Relaxed surfaces of HfMgRb2S4 (P2/c)

Miller indices refer to the conventional cell with roughly a = 7.9 Å, b = 7.6 Å, c = 6.5 Å, beta = 106.0°. A slab's termination, or an adsorbate's site, needn't be the most stable one. Unless it was free, the lattice is the bulk crystal's, which may come from another functional.

A (10-1) slab (4 Hf, 4 Mg, 8 Rb and 16 S atoms), relaxed in r2SCAN+rVV10:
32
Lattice="7.6683 0 0 0 8.7314 0 0 0 25.0082" pbc="T T F"
Rb 6.717 3.442 7.71
Rb 2.884 3.405 7.855
S 0.884 6.279 7.857
S 4.884 6.127 8.008
S 4.857 0.806 8.35
Mg 2.914 7.769 8.49
S 0.866 0.88 8.552
Hf 6.662 7.763 8.553
Rb 0.973 5.136 10.921
Mg 4.746 0.83 11.037
Rb 4.768 5.113 11.02
S 2.828 7.793 10.982
S 6.743 7.752 10.968
Hf 1.069 0.877 11.094
S 2.847 2.568 11.216
S 6.752 2.54 11.332
S 0.916 0.751 13.676
S 4.821 0.722 13.792
Hf 6.599 2.414 13.914
Mg 2.922 2.461 13.971
S 4.84 4.229 14.027
S 0.925 4.27 14.04
Rb 2.9 6.909 13.989
Rb 6.696 6.886 14.087
S 6.802 2.411 16.457
Hf 1.006 4.259 16.455
Mg 4.754 4.253 16.518
S 2.812 2.485 16.658
S 2.784 5.895 17
S 6.784 5.743 17.151
Rb 4.784 8.617 17.153
Rb 0.951 8.58 17.298

A (011) slab (6 Hf, 6 Mg, 12 Rb and 24 S atoms), relaxed in r2SCAN+rVV10:
48
Lattice="7.8765 0 0 -1.8454 9.9331 0 0 0 29.5535" pbc="T T F"
Rb 3.527 7.564 7.558
S 1.279 5.077 7.997
S 7.365 0.527 8.112
Mg 0.266 2.858 8.59
Rb 4.348 1.404 8.789
S 0.6 8.47 9.167
S 6.228 3.995 9.516
Hf -0.286 6.123 9.596
Hf -1.369 9.732 10.241
S 5.458 7.365 10.292
S 1.597 2.074 10.476
Rb 3.436 4.784 10.515
Rb 2.609 8.257 11.625
S 6.429 0.793 11.759
Mg -0.529 3.221 11.827
S 0.603 5.657 11.767
S -0.396 9.151 12.737
Rb 3.524 1.747 12.911
Mg 6.486 6.71 13.077
S 5.44 4.328 13.182
Hf 7.445 0.213 14.117
S 0.55 2.633 14.141
S 4.5 7.862 14.187
Rb 2.591 5.231 14.278
Rb 1.595 8.715 15.275
S 5.481 1.38 15.413
Hf 6.463 3.8 15.437
S -0.314 6.084 15.367
S -1.254 9.618 16.372
Mg 5.576 7.237 16.477
Rb 2.507 2.266 16.642
S 4.581 4.796 16.816
Mg 6.56 0.792 17.727
S -0.398 3.22 17.794
S 3.583 8.289 17.786
Rb 1.576 5.689 17.929
Rb 0.75 9.162 19.039
S 4.434 1.939 19.077
Hf 5.554 4.214 19.312
S 6.605 6.581 19.262
S 7.679 0.018 20.038
Hf 4.472 7.824 19.958
S 3.585 5.476 20.387
Rb 1.684 2.609 20.764
Mg 5.765 1.155 20.963
S 6.543 3.486 21.442
S 2.906 8.869 21.557
Rb 0.659 6.383 21.995

A (010) slab (4 Hf, 4 Mg, 8 Rb and 16 S atoms), relaxed in r2SCAN+rVV10:
32
Lattice="6.5779 0 0 2.2097 7.5602 0 0 0 29.3841" pbc="T T F"
Rb 6.038 3.78 7.521
S 3.673 1.292 7.937
S 8.404 6.269 7.937
Mg 1.644 0 8.498
Hf 4.933 0 9.635
Rb 2.749 3.78 9.735
S 7.007 1.491 10.004
S 5.07 6.07 10.004
S 3.783 1.364 11.702
S 8.294 6.196 11.702
Rb 6.038 3.78 11.905
Hf 1.644 0 11.988
Mg 4.933 0 13.68
S 0.585 1.403 13.727
Rb 2.749 3.78 13.676
S 4.913 6.157 13.727
Mg 1.644 0 15.704
S 3.874 1.403 15.657
Rb 6.038 3.78 15.708
S 8.202 6.157 15.657
Hf 4.933 0 17.396
Rb 2.749 3.78 17.479
S 0.494 1.364 17.682
S 5.005 6.196 17.682
S 3.718 1.491 19.38
S 1.781 6.07 19.38
Rb 6.038 3.78 19.649
Hf 1.644 0 19.749
Mg 4.933 0 20.886
S 0.384 1.292 21.447
S 5.115 6.269 21.447
Rb 2.749 3.78 21.863

A (10-1) slab (6 Hf, 6 Mg, 12 Rb and 24 S atoms), relaxed in r2SCAN+rVV10 with the first 16 atoms held:
48
Lattice="7.6683 0 0 0 8.7314 0 0 0 30.7038" pbc="T T F"
S 0.898 0.71 13.646
S 4.843 0.72 13.707
Mg 2.908 2.468 13.928
Hf 6.627 2.468 13.928
Rb 2.891 6.834 13.928
Rb 6.695 6.834 13.928
S 4.843 4.217 14.149
S 0.898 4.227 14.21
S 6.77 2.355 16.493
S 2.826 2.365 16.555
Hf 1.041 4.114 16.776
Mg 4.76 4.114 16.776
Rb 0.973 8.479 16.776
Rb 4.777 8.479 16.776
S 2.826 5.862 16.997
S 6.77 5.872 17.058
Rb 6.714 3.436 7.722
Rb 2.878 3.408 7.854
S 0.883 6.262 7.869
S 4.878 6.109 8.025
S 4.848 0.799 8.336
S 0.862 0.876 8.533
Mg 2.914 7.757 8.484
Hf 6.656 7.756 8.528
S 6.741 7.762 10.934
Mg 4.749 0.84 11.041
Rb 0.972 5.141 10.98
S 2.823 7.8 10.967
Hf 1.059 0.879 11.07
Rb 4.766 5.111 11.058
S 2.838 2.58 11.212
S 6.76 2.563 11.332
S 0.908 4.019 19.372
S 4.83 4.002 19.492
Rb 2.902 1.471 19.646
Hf 6.609 5.702 19.634
Rb 6.696 1.44 19.724
Mg 2.919 5.742 19.663
S 4.845 7.513 19.737
S 0.927 7.551 19.769
S 6.806 5.706 22.171
Hf 1.012 7.557 22.175
Mg 4.755 7.556 22.22
S 2.82 5.783 22.368
S 2.791 0.473 22.679
S 6.785 0.32 22.834
Rb 4.79 3.174 22.85
Rb 0.954 3.146 22.982

A (121) slab (12 Hf, 12 Mg, 24 Rb and 48 S atoms), relaxed in r2SCAN+rVV10 with the first 32 atoms held:
96
Lattice="11.5922 0 0 1.6192 11.5073 0 0 0 30.7826" pbc="T T F"
S 1.354 2.395 13.742
S 10.453 5.338 13.668
S 7.901 8.238 13.674
S 5.408 11.034 13.764
Mg 10.346 2.737 13.938
Hf 2.866 11.402 13.9
Rb 4.549 2.726 13.95
Rb 2.056 5.582 13.974
Mg 7.852 5.571 13.986
Hf 5.359 8.414 14.024
Rb 11.155 8.46 13.973
Rb 8.662 11.356 13.951
S 5.252 5.914 14.182
S 2.817 8.782 14.16
S 10.297 0.071 14.25
S 7.745 2.97 14.256
S 5.466 8.537 16.526
S 2.914 11.437 16.533
S 10.394 2.726 16.623
S 7.96 5.594 16.601
Rb 4.549 0.151 16.832
Rb 2.056 3.047 16.81
Hf 7.852 3.093 16.759
Mg 5.359 5.936 16.797
Rb 11.155 5.925 16.809
Mg 2.866 8.77 16.845
Rb 8.662 8.781 16.832
Hf 10.346 0.106 16.882
S 7.804 0.473 17.019
S 11.858 9.112 17.041
S 5.31 3.269 17.109
S 2.759 6.169 17.115
Rb 9.566 2.113 7.835
Rb 7.171 5.083 7.809
Rb 2.084 10.769 7.775
S 1.392 7.417 7.94
Rb 4.67 7.976 7.85
S 10.436 10.464 7.93
S 6.218 1.965 8.008
S 3.768 4.648 7.998
S 1.256 2.472 8.317
S 5.303 11.135 8.374
S 10.389 5.241 8.537
Mg 10.48 8.051 8.484
S 7.816 8.161 8.532
Mg 8.021 10.861 8.48
Hf 3.832 2.104 8.572
Hf 1.333 5.038 8.563
S 3.82 2.165 10.954
S 1.34 5.067 10.964
S 10.405 7.855 11.002
Rb 2.088 8.246 11.014
Hf 7.834 8.242 10.999
S 7.936 10.74 10.983
Mg 5.331 11.006 11.049
Rb 11.17 11.086 11.018
Mg 1.186 2.324 11.134
Rb 7.09 2.409 11.095
Rb 4.633 5.313 11.062
Hf 10.256 5.238 11.155
S 7.791 5.591 11.213
S 10.248 2.741 11.256
S 5.306 8.39 11.345
S 2.765 11.295 11.363
S 10.446 0.212 19.42
S 7.906 3.118 19.437
S 2.963 8.766 19.527
S 5.42 5.916 19.569
Hf 2.955 6.269 19.627
Mg 12.025 9.183 19.648
Mg 7.88 0.501 19.734
Rb 8.578 6.195 19.72
Rb 6.121 9.099 19.688
Rb 2.042 0.421 19.764
S 5.276 0.768 19.799
Hf 5.378 3.266 19.784
Rb 11.123 3.262 19.769
S 2.806 3.652 19.781
S 11.872 6.44 19.819
S 9.392 9.342 19.829
S 2.822 6.266 22.245
Hf 11.878 6.469 22.219
Hf 9.38 9.403 22.21
Mg 5.19 0.646 22.303
S 5.396 3.346 22.251
Mg 2.731 3.456 22.298
S 7.908 0.372 22.409
S 11.955 9.036 22.465
S 11.819 4.091 22.843
S 9.444 6.859 22.785
S 6.994 9.542 22.774
S 2.775 1.043 22.852
Rb 8.541 3.532 22.932
Rb 3.646 9.395 22.948
Rb 11.127 0.738 23.008
Rb 6.04 6.424 22.974
